Relaxed point defects in InSnBi (Pnma)

Each is one defect in a periodic cell, named by the atoms that it adds and removes. Nearby atoms may have rearranged, and its site needn't be the most stable one. Unless it was free, the lattice is the bulk crystal's, which may come from another functional.

One In vacancy (Bi16In15Sn16), relaxed in r2SCAN+rVV10:
47
Lattice="0 6.6466 -9.3075 11.2911 -6.6466 0 22.5821 -13.2933 -18.6149" pbc="T T T"
Sn 21.67 -7.368 -25.255
In 29.266 -12.462 -24.181
Bi 31.808 -15.803 -22.537
Bi 20.571 -5.816 -22.409
In 27.135 -10.77 -22.317
Sn 23.583 -9.176 -21.417
Sn 29.306 -15.791 -20.555
Sn 17.866 -5.816 -20.54
In 21.415 -7.677 -19.632
Bi 26.194 -12.462 -19.493
Bi 14.852 -2.487 -19.532
In 21.754 -10.87 -19.259
Bi 30.279 -17.428 -17.753
Bi 18.95 -7.494 -17.739
In 23.738 -9.148 -17.539
Sn 27.086 -14.086 -16.742
Sn 15.795 -4.193 -16.742
Sn 21.67 -10.91 -15.948
Sn 21.563 -7.418 -15.944
In 18.011 -5.816 -14.952
In 17.927 -9.129 -14.924
Bi 24.635 -14.106 -14.782
Bi 13.344 -4.172 -14.782
Bi 20.517 -9.122 -13.23
Bi 9.252 0.831 -13.086
In 15.943 -7.427 -13.026
In 15.943 -4.205 -13.026
Sn 12.292 -2.455 -12.11
Sn 12.195 -5.816 -11.864
Sn 18.014 -9.133 -11.248
Sn 6.786 0.831 -11.142
In 10.123 -3.954 -10.325
Bi 14.967 -5.816 -10.181
Bi 3.561 4.149 -10.224
In 10.463 -0.761 -9.951
In 12.236 -5.816 -8.584
Bi 18.95 -10.785 -8.432
Bi 7.697 -0.85 -8.446
In 12.447 -2.483 -8.231
Sn 15.884 -7.465 -7.399
Sn 4.593 2.48 -7.399
Sn 10.272 -4.214 -6.637
In 6.636 -2.503 -5.616
Bi 13.331 -7.455 -5.506
Bi 2.04 2.47 -5.506
In 4.553 -0.862 -3.702
Sn 0.949 0.831 -2.624

One Sn vacancy (Bi16In16Sn15), relaxed in r2SCAN+rVV10:
47
Lattice="0 6.6466 -9.3075 11.2911 -6.6466 0 22.5821 -13.2933 -18.6149" pbc="T T T"
Sn 21.617 -7.447 -25.16
In 29.43 -12.462 -24.098
Bi 31.793 -15.811 -22.385
Bi 20.753 -5.816 -22.367
In 27.265 -10.8 -22.339
Sn 23.532 -9.094 -21.193
Sn 18.119 -5.816 -20.628
Sn 29.329 -15.742 -20.421
Bi 26.258 -12.462 -19.565
In 21.573 -10.881 -19.545
In 21.627 -7.366 -19.539
Bi 14.909 -2.525 -19.375
Bi 30.324 -17.445 -17.728
Bi 19.07 -7.468 -17.722
In 23.794 -12.462 -17.6
In 23.628 -9.177 -17.641
Sn 27.1 -14.075 -16.575
Sn 15.809 -4.203 -16.575
Sn 21.617 -10.831 -15.853
Sn 21.574 -7.499 -15.798
In 17.995 -9.148 -14.978
In 17.918 -5.816 -14.785
Bi 24.612 -14.142 -14.605
Bi 13.321 -4.136 -14.605
Bi 20.502 -9.114 -13.078
Bi 9.206 0.831 -13.096
In 15.896 -7.583 -12.932
In 15.896 -4.049 -12.932
Sn 12.241 -2.537 -11.886
Sn 6.571 0.831 -11.194
Sn 18.038 -9.183 -11.114
Bi 14.825 -5.816 -10.233
In 10.336 -4.266 -10.231
In 10.282 -0.751 -10.238
Bi 3.618 4.186 -10.067
Bi 19.07 -10.81 -8.414
Bi 7.742 -0.833 -8.421
In 12.399 -5.816 -8.261
In 12.337 -2.454 -8.333
Sn 15.921 -7.389 -7.474
Sn 4.63 2.404 -7.474
Sn 10.283 -4.132 -6.491
In 6.704 -2.483 -5.67
Bi 13.403 -7.51 -5.507
Bi 2.112 2.525 -5.507
In 4.683 -0.832 -3.724
Sn 1.118 0.831 -2.777

One Bi vacancy (Bi15In16Sn16), relaxed in r2SCAN+rVV10:
47
Lattice="0 6.6466 -9.3075 11.2911 -6.6466 0 22.5821 -13.2933 -18.6149" pbc="T T T"
Sn 32.863 -14.092 -25.275
In 29.312 -12.462 -24.256
Bi 31.726 -15.821 -22.577
In 27.195 -10.789 -22.472
Bi 20.626 -5.816 -22.524
Sn 23.443 -9.103 -21.347
Sn 18.016 -5.816 -20.726
Sn 29.266 -15.749 -20.587
Bi 26.15 -12.462 -19.742
In 21.522 -10.891 -19.679
In 21.545 -7.364 -19.729
Bi 14.846 -2.501 -19.521
Bi 30.297 -17.428 -17.851
Bi 19.033 -7.473 -17.876
In 23.555 -9.167 -17.795
In 23.733 -12.462 -17.73
Sn 27.027 -14.072 -16.756
Sn 15.736 -4.206 -16.756
Sn 21.572 -10.833 -15.968
Sn 21.564 -7.448 -15.968
In 17.876 -9.129 -15.103
In 17.811 -5.816 -14.934
Bi 24.566 -14.152 -14.764
Bi 13.275 -4.126 -14.764
Bi 20.435 -9.103 -13.269
Bi 9.066 0.831 -13.216
In 15.783 -7.524 -12.989
In 15.783 -4.108 -12.989
Sn 12.152 -2.529 -12.04
Sn 17.975 -9.176 -11.28
Sn 6.521 0.831 -11.218
Sn 14.823 -5.816 -10.351
In 10.254 -4.268 -10.422
In 10.231 -0.741 -10.372
Bi 3.555 4.162 -10.214
Bi 19.033 -10.805 -8.569
In 12.39 -5.816 -8.555
In 12.264 -2.464 -8.488
Bi 7.715 -0.85 -8.544
Sn 15.869 -7.382 -7.67
Sn 4.578 2.397 -7.67
Sn 10.273 -4.184 -6.66
In 6.585 -2.502 -5.796
Bi 13.369 -7.504 -5.675
Bi 2.078 2.519 -5.675
In 4.613 -0.842 -3.857
Sn 12.31 -5.816 -2.967
